Relaxed crystal structures

Ba2PmBiO6 (C2/m), relaxed in r2SCAN:
{"group": "C2/m", "cell": {"a": 10.628, "b": 6.149, "c": 6.197, "beta": 125.29}, "sites": [["Ba", "4i", 0.2485, 0, 0.7427], ["Pm", "2a", 0, 0, 0], ["Bi", "2d", 0, 0.5, 0.5], ["O", "4i", 0.2621, 0, 0.1941], ["O", "8j", 0.037, 0.2594, 0.3]]}

PmBiO3 (C2), relaxed in r2SCAN:
{"group": "C2", "cell": {"a": 6.606, "b": 3.847, "c": 12.035, "beta": 89.88}, "sites": [["Bi", "4c", 0.3373, 0, 0.1239], ["Pm", "4c", 0.6694, 0.0217, 0.3774], ["O", "4c", 0.6686, 0.0333, 0.1829], ["O", "4c", 0.335, 0.021, 0.3237], ["O", "2a", 0, 0.0784, 0], ["O", "2b", 0, 0.0199, 0.5]]}

Ba2Bi4O9 (Cm), relaxed in r2SCAN:
{"group": "Cm", "cell": {"a": 6.291, "b": 6.207, "c": 13.56, "beta": 92.22}, "sites": [["Ba", "2a", 0.5, 0, 0.168], ["Ba", "2a", 0.4827, 0, 0.8502], ["Bi", "2a", -0.0094, 0, -0.0105], ["Bi", "2a", 0.0097, 0, 0.3128], ["Bi", "2a", 1.0153, 0, 0.6554], ["Bi", "2a", 0.4063, 0, 0.5027], ["O", "4b", 0.2413, 0.2481, -0.0199], ["O", "2a", 0.0037, 0, 0.1475], ["O", "2a", -0.0276, 0, 0.8218], ["O", "4b", 0.2691, 0.2447, 0.3024], ["O", "4b", 0.3211, 0.2182, 0.6167], ["O", "2a", 0.0732, 0, 0.4756]]}

Ba2Bi2O5 (C2/m), relaxed in r2SCAN:
{"group": "C2/m", "cell": {"a": 6.954, "b": 4.02, "c": 13.469, "beta": 90.41}, "sites": [["Bi", "4i", 0.328, 0, 0.1359], ["Ba", "4i", 0.165, 0.5, 0.3831], ["O", "4i", 0.1613, 0.5, 0.1348], ["O", "4i", 0.3301, 0, 0.2858], ["O", "2c", 0, 0, 0.5]]}

BaBi2O4 (C2/m), relaxed in r2SCAN:
{"group": "C2/m", "cell": {"a": 7.05, "b": 3.982, "c": 10.461, "beta": 95.55}, "sites": [["Ba", "2a", 0, 0, 0], ["Bi", "4i", 0.3769, 0, 0.3187], ["O", "4i", 0.3482, 0, 0.1254], ["O", "4i", 1.0448, 0, 0.3167]]}

BaBi2O4 (C2/m), relaxed in PBEsol:
{"group": "C2/m", "cell": {"a": 6.964, "b": 3.996, "c": 10.59, "beta": 100.33}, "sites": [["Ba", "2a", 0, 0, 0], ["Bi", "4i", 0.4191, 0, 0.317], ["O", "4i", 0.366, 0, 0.1227], ["O", "4i", 0.0875, 0, 0.3207]]}

Pm4Bi2O9 (C2/m), relaxed in r2SCAN:
{"group": "C2/m", "cell": {"a": 13.94, "b": 3.742, "c": 8.98, "beta": 101.92}, "sites": [["Bi", "4i", 0.1336, 0.5, 0.5157], ["Pm", "4i", 0.1929, 0.5, 0.1397], ["Pm", "4i", 0.4705, 0.5, 0.1895], ["O", "4i", 0.143, 0, 0.2884], ["O", "4i", 0.3263, 0.5, 0.0189], ["O", "4i", 0.338, 0.5, 0.3372], ["O", "4i", 0.4857, 0, 0.3513], ["O", "2b", 0, 0.5, 0]]}

Pm4Bi2O9 (C2/m), relaxed in r2SCAN:
{"group": "C2/m", "cell": {"a": 14.472, "b": 3.654, "c": 8.981, "beta": 100.75}, "sites": [["Pm", "4i", 0.1372, 0.5, 0.4902], ["Pm", "4i", 0.1906, 0.5, 0.1344], ["Bi", "4i", 0.4715, 0.5, 0.1879], ["O", "4i", 0.1274, 0, 0.286], ["O", "4i", 0.3222, 0.5, 0.0242], ["O", "4i", 0.29, 0.5, 0.3791], ["O", "4i", 0.4733, 0, 0.3462], ["O", "2b", 0, 0.5, 0]]}

PmBiO3 (Cm), relaxed in r2SCAN:
{"group": "Cm", "cell": {"a": 13.003, "b": 4.037, "c": 10.57, "beta": 113.93}, "sites": [["Bi", "2a", 0.1336, 0.5, 0.513], ["Bi", "2a", 0.7883, 0.5, 0.3164], ["Bi", "2a", 0.4623, 0.5, 0.1843], ["Pm", "2a", 0.4955, 0.5, 0.6964], ["Pm", "2a", 0.1641, 0.5, 0.0019], ["Pm", "2a", 0.8106, 0.5, 0.8153], ["O", "2a", 0.1313, 0, 0.1317], ["O", "2a", 0.8019, 0, 0.6818], ["O", "2a", 0.3472, 0.5, -0.0215], ["O", "2a", 0.6622, 0.5, 0.8812], ["O", "2a", 0.3, 0.5, 0.2449], ["O", "2a", 0.6431, 0.5, 0.6027], ["O", "2a", 0.4025, 0, 0.2116], ["O", "2a", 0.487, 0, 0.5534], ["O", "2a", -0.0105, 0.5, 0.8267]]}

Pm2Bi4O9 (C2/m), relaxed in r2SCAN:
{"group": "C2/m", "cell": {"a": 13.447, "b": 4.062, "c": 9.666, "beta": 107.61}, "sites": [["Bi", "4i", 0.1596, 0.5, 0.5773], ["Pm", "4i", 0.1798, 0.5, 0.1157], ["Bi", "4i", 0.4676, 0.5, 0.2096], ["O", "4i", 0.1921, 0, 0.2628], ["O", "4i", 0.3284, 0.5, 0.0356], ["O", "4i", 0.3438, 0.5, 0.3324], ["O", "4i", 0.4599, 0, 0.3155], ["O", "2b", 0, 0.5, 0]]}

Pm4Bi2O9 (C2/m), relaxed in r2SCAN:
{"group": "C2/m", "cell": {"a": 13.11, "b": 3.98, "c": 10.033, "beta": 106.09}, "sites": [["Bi", "4i", 0.8443, 0, 0.4019], ["Pm", "4i", 0.8626, 0.5, 0.1046], ["Pm", "4i", 0.6104, 0.5, 0.2064], ["O", "4i", 0.9408, 0, 0.2557], ["O", "4i", 0.6805, 0.5, 0.0278], ["O", "4i", 0.8048, 0.5, 0.3118], ["O", "4i", 0.6707, 0, 0.3182], ["O", "2b", 0, 0.5, 0]]}

Pm4Bi2O9 (Cm), relaxed in r2SCAN:
{"group": "Cm", "cell": {"a": 13.09, "b": 3.912, "c": 10.237, "beta": 101.35}, "sites": [["Bi", "2a", 0.8443, 0, 0.4019], ["Bi", "2a", 0.1491, 0, 0.6104], ["Pm", "2a", 0.8803, 0.5, 0.1105], ["Pm", "2a", 0.1529, 0.5, 0.9237], ["Pm", "2a", 0.6194, 0.5, 0.2194], ["Pm", "2a", 0.381, 0.5, 0.7605], ["O", "2a", 0.9403, 0, 0.247], ["O", "2a", 0.0604, 0, 0.7732], ["O", "2a", 0.7003, 0.5, 0.0395], ["O", "2a", 0.3406, 0.5, 0.9591], ["O", "2a", 0.8094, 0.5, 0.3084], ["O", "2a", 0.1913, 0.5, 0.701], ["O", "2a", 0.6781, 0, 0.3601], ["O", "2a", 0.3234, 0, 0.6595], ["O", "2a", 0.05, 0.5, 0.0841]]}

Pm2Bi4O9 (C2/m), relaxed in r2SCAN:
{"group": "C2/m", "cell": {"a": 14.048, "b": 3.771, "c": 8.889, "beta": 101.17}, "sites": [["Bi", "4i", 0.3685, 0, 0.4914], ["Bi", "4i", 0.1978, 0.5, 0.1453], ["Pm", "4i", 0.4711, 0.5, 0.1888], ["O", "4i", 0.1377, 0, 0.3134], ["O", "4i", 0.322, 0.5, 0.01], ["O", "4i", 0.3384, 0.5, 0.3279], ["O", "4i", 0.4849, 0, 0.3498], ["O", "2b", 0, 0.5, 0]]}
